Relaxed point defects in ScIn2Tl3Se6 (C2/m)

Each is one defect in a periodic cell, named by the atoms that it adds and removes. Nearby atoms may have rearranged, and its site needn't be the most stable one. Unless it was free, the lattice is the bulk crystal's, which may come from another functional.

In in place of one Se atom (In9Sc4Se23Tl12, charge -1), relaxed in r2SCAN+rVV10:
48
Lattice="5.7659 -5.9929 -7.6632 5.7659 5.9929 -7.6632 8.0751 -5.9929 7.665" pbc="T T T"
Sc 11.534 -0.003 -15.221
Tl 10.304 -2.052 -11.501
Se 11.695 -4.034 -9.361
Se 11.493 0.002 -9.256
Se 8.05 -1.993 -9.093
Se 8.048 1.991 -9.097
In 9.238 -4.045 -7.709
In 12.689 -1.993 -7.711
In 16.164 -3.975 -7.616
In 5.747 -2.021 -7.57
Sc 9.214 -0.002 -7.601
In 5.742 2.017 -7.575
Se 13.748 -4.124 -6.276
Se 10.455 -1.889 -6.177
Se 10.45 1.891 -6.189
Se 17.242 -5.991 -6.093
Se 6.921 -0.002 -6.054
Se 6.8 -4.06 -6.004
Se 6.806 4.044 -6.011
In 10.253 -5.987 -5.837
Tl 11.694 0.005 -4.04
Tl 8.164 -2.069 -3.912
Tl 8.164 2.056 -3.907
Tl 11.524 -8.15 -3.785
Tl 14.956 -6.001 -3.778
Tl 4.529 -3.94 -3.839
Tl 11.558 -3.85 -3.787
Tl 14.88 -2.075 -3.772
Tl 4.506 0.006 -3.736
Tl 7.988 -5.994 -3.65
Se 5.93 -1.95 -1.706
Se 2.051 0.004 -1.697
Se 9.444 -0.003 -1.729
Se 9.271 -7.969 -1.524
Se 12.681 -5.993 -1.508
Se 9.274 -4.02 -1.53
Se 12.693 -9.996 -1.388
Se 12.691 -1.984 -1.389
Sc 7.257 0.002 -0.445
In 6.925 -3.996 -0.055
Sc 10.418 -5.994 -0.026
In 10.394 -2.014 0.047
In 3.469 -1.943 -0.046
Se 7.974 -1.87 1.385
Se 8.147 -5.991 1.458
Se 11.469 -7.935 1.565
Se 11.458 -4.046 1.563
Tl 9.121 -3.911 3.888

In in place of one Se atom (In9Sc4Se23Tl12, charge +2, atomic moments summing to 0.6 μB), loosely relaxed in r2SCAN+rVV10:
48
Lattice="5.7659 -5.9929 -7.6632 5.7659 5.9929 -7.6632 8.0751 -5.9929 7.665" pbc="T T T"
Tl 10.399 -2.056 -11.521
Se 8.018 -1.86 -9.248
Se 11.554 0 -9.179
Se 8.045 1.904 -9.219
Se 11.563 -4.081 -9.109
In 9.16 -3.754 -7.899
In 16.188 -3.999 -7.596
In 5.747 -1.989 -7.634
In 12.688 -2.002 -7.617
Sc 9.21 0.006 -7.604
In 5.754 1.995 -7.621
Se 6.963 -4.065 -6.16
Se 10.362 -1.974 -6.153
Se 17.359 -5.991 -6.114
Se 13.793 -4.059 -6.145
Se 6.955 -0.005 -6.109
Se 10.378 1.934 -6.112
Se 6.926 4.065 -6.129
In 9.751 -5.991 -5.946
Tl 14.966 -5.972 -3.948
Tl 4.646 -3.94 -3.85
Tl 11.625 -0.026 -3.937
Tl 8.075 2.054 -3.851
Tl 8.083 -2.065 -3.844
Tl 14.982 -1.994 -3.833
Tl 4.63 -0.006 -3.837
Tl 11.529 -7.979 -3.656
Tl 11.523 -3.99 -3.672
Tl 8.005 -6.001 -3.412
Se 9.343 -0.001 -1.609
Se 12.695 -9.972 -1.516
Se 9.248 -7.986 -1.467
Se 12.661 -5.985 -1.515
Se 9.246 -4.008 -1.466
Se 12.704 -2.022 -1.503
Se 5.83 -1.922 -1.467
Se 2.322 0.02 -1.526
In 3.43 -2.203 -0.17
Sc 7.213 -0.006 -0.183
Sc 10.412 -5.995 0.025
In 6.921 -3.989 0.049
Sc 0.028 -0.007 -0.028
In 10.421 -1.997 0.07
Se 8.127 -5.996 1.526
Se 8.03 -1.928 1.526
Se 11.535 -7.978 1.559
Se 11.526 -4.015 1.559
Tl 9.21 -3.993 3.825

One In vacancy (In17Sc9Se54Tl27, charge -3), relaxed in r2SCAN+rVV10:
107
Lattice="2.3056 11.9858 -7.6636 -4.6148 -11.9858 -7.6646 -12.6864 5.9929 7.6623" pbc="T T T"
Tl -3.429 2.055 -11.626
Tl -3.463 -2.017 -11.489
Tl -6.919 -0.013 -11.478
Tl -3.513 -6.043 -11.343
Se -5.856 -5.917 -9.23
Se -5.757 -1.967 -9.18
Se -9.264 0.002 -9.195
Se -2.327 -0.004 -9.189
Se -5.752 1.987 -9.196
Se -2.287 4.007 -9.167
Se -5.793 5.972 -9.18
Se -2.289 7.953 -9.189
Se -9.258 4.014 -9.138
In -4.604 -4.092 -7.66
In -8.077 -2.011 -7.676
Sc -4.603 0.008 -7.671
In -8.056 1.992 -7.676
In -1.158 1.993 -7.651
In -4.589 3.983 -7.653
In -4.595 7.958 -7.669
Sc -4.619 -11.911 -7.632
Sc -7.99 -6.041 -7.642
In -11.544 3.983 -7.63
Sc -8.063 5.976 -7.643
Sc -1.161 5.983 -7.638
In -1.15 9.956 -7.646
Se -10.354 -1.964 -6.155
Se -3.51 -2.014 -6.202
Se -3.486 10.014 -6.164
Se -3.365 -5.929 -6.067
Se -6.938 -4.014 -6.113
Se -6.89 -0.004 -6.146
Se -10.377 1.954 -6.134
Se -3.468 1.959 -6.115
Se -13.857 3.966 -6.138
Se -6.922 3.997 -6.124
Se -0.027 4.001 -6.122
Se -10.34 6.004 -6.135
Se -3.444 5.978 -6.116
Se -13.808 7.869 -6.064
Se -0.039 7.945 -6.09
Se -6.925 7.97 -6.134
Se 0.008 11.975 -6.096
Se -7.057 -7.966 -6.045
Tl -5.717 -6.046 -3.969
Tl -12.746 9.964 -3.977
Tl -9.263 -7.994 -3.935
Tl -2.298 -3.976 -3.942
Tl -12.689 5.966 -3.938
Tl -12.676 -5.988 -3.827
Tl -9.239 -4.007 -3.814
Tl -5.726 -2.002 -3.826
Tl -9.239 -0.011 -3.816
Tl -12.681 2 -3.822
Tl -5.745 1.988 -3.813
Tl -9.253 4.002 -3.837
Tl -5.765 5.984 -3.804
Tl -9.243 7.99 -3.82
Tl -5.74 9.948 -3.814
Tl -9.248 11.984 -3.825
Tl -5.749 13.997 -3.815
Tl -12.657 -2.004 -3.711
Tl -2.306 -0.077 -3.677
Tl -2.247 3.962 -3.677
Tl -2.339 7.986 -3.696
Se -14.863 -1.977 -1.598
Se -1.188 1.857 -1.574
Se -15.022 -6.017 -1.518
Se -11.52 -4.049 -1.48
Se -8.065 -1.997 -1.528
Se -11.532 0.009 -1.476
Se -4.642 -0.002 -1.491
Se -14.956 1.972 -1.545
Se -8.058 1.99 -1.511
Se -11.499 3.997 -1.488
Se -4.605 4.012 -1.52
Se -8.121 5.979 -1.513
Se -4.649 7.948 -1.475
Se -11.529 7.959 -1.522
Se -8.074 10.011 -1.51
Se -11.571 11.973 -1.512
Se -8.066 13.948 -1.521
Se -1.114 -2.002 -1.419
In -13.916 -3.963 0.004
In -10.381 -2.004 0.001
Sc -13.927 -0.055 0.003
Sc -6.923 -0.011 -0.002
In -10.372 2.002 0.025
In -3.388 2.028 0.018
In -13.838 4.009 0.014
In -6.918 4.001 0.024
Sc -10.399 5.997 0.016
In -6.955 8.002 0.03
In -10.414 9.979 0.016
Sc -6.932 11.987 0.009
In -10.4 13.931 0.037
Se -12.689 -1.987 1.542
Se -9.19 -0.013 1.546
Se -12.688 1.964 1.501
Se -5.789 1.956 1.502
Se -12.67 5.994 1.543
Se -5.76 6.019 1.503
Se -9.254 7.977 1.544
Se -9.199 11.959 1.547
Se -9.236 4.026 1.555
Tl -11.589 3.973 3.84
Tl -11.564 8.038 3.995
